Relaxed structures from a DFT study of an interstitial N2 molecule in amorphous InGaZnO4 of low density (4.75 g/cm³)

They can include metastable forms and reference structures, such as a clean host or a free molecule. Learned potentials proposed many of the starting structures, and made any amorphous part.

A periodic cell (Ga24In24N2O96Zn24), relaxed in r2SCAN:
170
Lattice="13.9141 0 0 0 13.9141 0 0 0 13.9141" pbc="T T T"
O 12.026 2.221 0.06
O 6.266 9.005 0.12
O 11.059 8.776 0.242
O 3.631 5.851 0.267
Zn 2.292 9.858 0.315
Zn 4.815 1.409 0.368
O 6.831 1.541 0.518
In 7.308 7.199 0.538
O 6.646 12.286 0.545
O 4.078 13.563 0.614
In 11.091 10.898 0.669
In 13.282 8.439 0.778
O 0.342 5.612 0.933
O 1.448 8.245 0.882
O 8.982 10.799 1.02
O 13.102 10.499 1.16
Zn 9.361 4.845 1.298
O 11.308 4.397 1.437
Zn 2.175 6.503 1.415
O 4.86 3.167 1.556
O 8.98 6.663 1.725
Ga 5.228 12.59 1.651
Zn 5.415 9.037 1.823
O 11.132 0.496 2.045
Zn 10.408 7.915 1.979
Zn 6.682 2.666 2.101
O 2.155 10.908 2.113
Zn 12.787 5.53 2.156
In 11.614 2.495 2.361
O 6.288 7.319 2.431
O 12.285 7.469 2.382
O 8.019 4.15 2.52
O 5.04 10.911 2.682
O 10.833 11.68 2.741
O 3.852 8.458 2.786
Ga 9.148 10.861 2.844
In 0.23 11.203 2.798
Zn 4.092 4.079 3.041
O 2.873 5.658 3.079
Zn 7.579 6.038 3.198
O 9.659 9.165 3.269
Ga 3.309 10.137 3.303
Ga 11.617 13.194 3.341
O 5.659 13.389 3.295
O 13.371 2.459 3.428
O 13.496 13.069 3.356
O 7.034 2.021 3.908
O 10.143 2.629 3.927
O 12.536 5.242 4.042
In 4.708 6.953 3.957
O 7.934 11.48 4.049
Ga 6.124 11.754 4.038
Ga 8.421 3.253 4.103
O 5.639 5.086 4.183
Zn 12.635 7.176 4.378
O 3.928 2.817 4.555
Ga 1.845 5.819 4.642
O 0.732 7.286 4.598
O 13.859 10.184 4.569
O 8.5 6.691 4.723
In 13.67 0.822 4.777
In 5.336 1.203 4.751
Ga 13.271 3.786 4.801
O 11.674 0.097 4.99
O 2.798 9.809 5.011
In 9.529 8.371 5.142
O 1.098 4.26 5.205
Ga 1.169 8.953 5.202
O 5.489 11.033 5.595
O 8.243 4.131 5.676
O 3.382 6.135 5.656
O 11.478 7.978 5.666
O 1.455 1.103 5.781
In 10.727 1.791 5.757
Zn 2.243 2.801 5.795
O 4.322 13.692 5.801
O 5.757 7.47 5.861
O 12.597 2.594 6.034
In 4.707 4.325 5.958
Zn 8.38 11.445 6.009
Zn 13.876 11.395 6.178
In 7.382 6.061 6.293
O 8.196 9.482 6.326
O 1.608 12.173 6.502
O 5.749 2.046 6.794
In 6.004 9.339 6.753
O 9.823 12.335 6.841
Ga 5.349 12.542 6.781
O 7.129 12.827 6.822
Zn 2.579 13.8 6.768
O 9.098 1.487 6.912
O 1.115 9.087 7.042
Zn 3.975 7.19 7.137
In 7.555 2.933 7.183
Zn 12.021 8.95 7.162
O 12.488 10.828 7.228
O 3.339 3.452 7.289
In 2.745 10.604 7.258
O 6.128 4.815 7.461
O 4.082 9.054 7.606
O 8.595 6.788 7.891
In 8.667 13.661 7.996
Ga 4.383 2.201 8.12
O 4.202 11.925 8.055
Zn 8.56 8.752 8.251
In 10.963 11.524 8.37
O 3.444 0.691 8.485
O 10.341 9.38 8.479
O 8.63 3.722 8.741
N 13.519 5.203 8.683
O 6.81 9.472 8.704
Ga 0.668 9.104 8.834
O 4.103 6.58 8.929
O 12.876 8.474 8.923
Ga 8.647 5.522 9.207
O 1.554 10.704 9.205
N 12.869 5.559 9.485
O 7.773 0.787 9.603
O 5.208 2.956 9.628
In 5.294 5.115 9.636
O 9.848 12.826 9.581
O 6.181 12.241 9.754
In 4.231 13.203 9.777
Zn 3.652 8.155 9.862
O 1.619 8.073 10.026
Ga 11.5 9.133 9.96
Ga 5.923 10.432 9.967
Zn 8.15 2.565 10.117
O 7.154 5.743 10.288
O 4.139 9.992 10.407
O 11.64 10.893 10.387
O 9.784 5.275 10.649
Ga 2.431 10.73 10.819
Ga 7.103 13.448 10.791
O 5.487 0.407 11.243
Zn 11.409 6.049 11.188
O 10.988 7.907 11.186
Ga 5.479 2.265 11.337
O 3.022 12.437 11.293
In 10.097 11.931 11.43
O 4.549 5.063 11.635
O 7.223 3.015 11.712
O 6.391 10.078 11.715
Ga 1.126 8.121 11.802
O 3.933 7.946 11.979
In 8.164 5.304 12.068
O 1.578 6.262 12.113
O 8.082 12.612 12.088
O 1.594 9.86 12.241
O 9.36 10.148 12.275
Ga 3.409 6.254 12.401
O 12.402 4.993 12.487
Ga 9.998 8.475 12.631
Ga 4.919 9.365 12.569
O 13.433 7.677 12.688
O 4.445 2.541 12.789
O 8.661 7.257 12.837
Zn 3.748 12.451 13.033
Ga 0.032 5.891 13.092
O 11.225 12.431 13.162
O 9.219 0.89 13.309
Zn 8.204 2.498 13.346
In 7.59 10.748 13.313
O 9.505 4.04 13.358
Ga 11.382 3.855 13.521
O 3.99 10.591 13.614
In 5.001 4.354 13.683
O 6.876 5.269 13.742
In 11.08 0.41 13.888
Zn 7.723 13.748 13.88

A periodic cell (Ga24In24N2O96Zn24), relaxed in HSE06:
170
Lattice="13.9141 0 0 0 13.9141 0 0 0 13.9141" pbc="T T T"
O 12.041 2.212 0.016
O 6.282 9.004 0.133
O 11.05 8.809 0.235
O 3.605 5.826 0.26
Zn 2.277 9.838 0.323
Zn 4.806 1.421 0.366
O 6.827 1.545 0.519
In 7.308 7.191 0.531
O 6.645 12.282 0.546
O 4.084 13.561 0.615
In 11.1 10.917 0.67
In 13.275 8.45 0.79
O 0.328 5.576 0.924
O 1.427 8.232 0.907
O 8.994 10.838 1.008
O 13.097 10.499 1.184
Zn 9.371 4.84 1.292
O 11.31 4.36 1.429
Zn 2.146 6.466 1.414
O 4.857 3.185 1.55
O 8.986 6.661 1.705
Ga 5.236 12.602 1.657
Zn 5.456 9.044 1.854
O 11.177 0.501 2.019
Zn 10.399 7.937 1.965
Zn 6.676 2.674 2.099
O 2.155 10.899 2.119
Zn 12.77 5.526 2.151
In 11.622 2.486 2.362
O 6.303 7.306 2.424
O 12.275 7.465 2.366
O 8.031 4.147 2.521
O 5.049 10.926 2.691
O 10.836 11.701 2.733
O 3.896 8.471 2.822
Ga 9.153 10.886 2.831
In 0.244 11.211 2.802
Zn 4.081 4.08 3.046
O 2.86 5.663 3.093
Zn 7.61 6.048 3.192
O 9.64 9.182 3.256
Ga 3.322 10.143 3.305
O 13.515 13.076 3.346
Ga 11.639 13.204 3.325
O 5.663 13.398 3.296
O 13.367 2.47 3.433
O 7.027 2.023 3.907
O 10.143 2.605 3.921
O 12.538 5.246 4.042
In 4.724 6.953 3.966
O 7.947 11.504 4.042
Ga 6.137 11.773 4.038
Ga 8.425 3.24 4.094
O 5.618 5.089 4.189
Zn 12.632 7.176 4.382
O 3.935 2.821 4.566
O 0.731 7.301 4.623
O 13.869 10.204 4.568
Ga 1.848 5.836 4.658
O 8.502 6.699 4.734
In 13.685 0.833 4.754
In 5.337 1.22 4.764
Ga 13.272 3.799 4.809
O 11.7 0.116 4.967
O 2.785 9.843 5.002
In 9.517 8.385 5.121
O 1.095 4.276 5.213
Ga 1.174 8.972 5.206
O 11.457 8.002 5.648
O 5.535 11.053 5.603
O 8.243 4.129 5.659
O 3.388 6.148 5.662
O 1.453 1.105 5.768
In 10.741 1.79 5.751
Zn 2.236 2.809 5.803
O 4.348 13.703 5.807
O 5.776 7.481 5.855
O 12.587 2.612 6.033
In 4.698 4.341 5.96
Zn 8.38 11.461 6.017
Zn 13.876 11.387 6.196
In 7.383 6.062 6.291
O 8.205 9.487 6.319
O 1.603 12.172 6.542
In 6.014 9.347 6.746
O 5.767 2.046 6.808
Ga 5.366 12.552 6.793
Zn 2.585 13.798 6.762
O 9.124 1.493 6.914
O 9.835 12.329 6.864
O 7.145 12.831 6.869
O 1.124 9.099 7.045
Zn 3.984 7.21 7.143
In 7.568 2.934 7.158
Zn 11.995 8.948 7.168
O 12.485 10.822 7.246
O 3.35 3.451 7.284
In 2.745 10.615 7.283
O 6.126 4.822 7.439
O 4.094 9.081 7.559
O 8.574 6.776 7.898
In 8.704 13.668 8.001
Ga 4.392 2.208 8.122
O 4.195 11.952 8.05
Zn 8.554 8.746 8.247
In 10.976 11.521 8.385
O 3.456 0.701 8.493
O 10.334 9.382 8.492
N 13.486 5.038 8.612
O 8.606 3.713 8.732
O 6.805 9.485 8.697
Ga 0.662 9.093 8.83
O 4.118 6.59 8.932
O 12.871 8.464 8.922
Ga 8.621 5.506 9.202
O 1.548 10.685 9.218
N 12.852 5.42 9.409
O 7.797 0.758 9.607
O 5.196 2.976 9.631
In 5.28 5.119 9.648
O 9.895 12.84 9.589
O 6.144 12.226 9.787
In 4.215 13.207 9.782
Zn 3.631 8.126 9.909
O 1.596 8.064 10.036
Ga 11.498 9.124 9.959
Ga 5.908 10.415 9.975
Zn 8.165 2.539 10.109
O 7.14 5.725 10.293
O 4.125 9.973 10.393
O 11.633 10.877 10.396
O 9.761 5.269 10.641
Ga 2.429 10.718 10.825
Ga 7.089 13.438 10.786
O 5.486 0.421 11.215
Zn 11.385 6.036 11.179
O 10.994 7.903 11.194
Ga 5.482 2.271 11.329
O 3.021 12.425 11.294
In 10.101 11.928 11.428
O 4.52 5.065 11.631
O 7.231 3 11.697
O 6.374 10.075 11.728
Ga 1.094 8.119 11.805
O 3.946 7.934 12.002
In 8.161 5.312 12.065
O 1.56 6.269 12.118
O 8.084 12.618 12.081
O 1.585 9.847 12.241
O 9.342 10.15 12.257
Ga 3.387 6.249 12.406
O 12.391 4.992 12.479
Ga 9.993 8.486 12.626
Ga 4.928 9.35 12.601
O 13.424 7.675 12.717
O 4.455 2.551 12.783
O 8.666 7.256 12.838
Zn 3.724 12.432 13.049
Ga 0.017 5.884 13.093
O 11.228 12.435 13.156
O 9.232 0.885 13.347
Zn 8.206 2.485 13.329
In 7.593 10.762 13.303
O 9.506 4.04 13.352
Ga 11.381 3.839 13.507
O 3.974 10.572 13.615
In 4.988 4.359 13.674
O 6.854 5.284 13.713
In 11.101 0.414 13.867
Zn 7.728 13.75 13.899
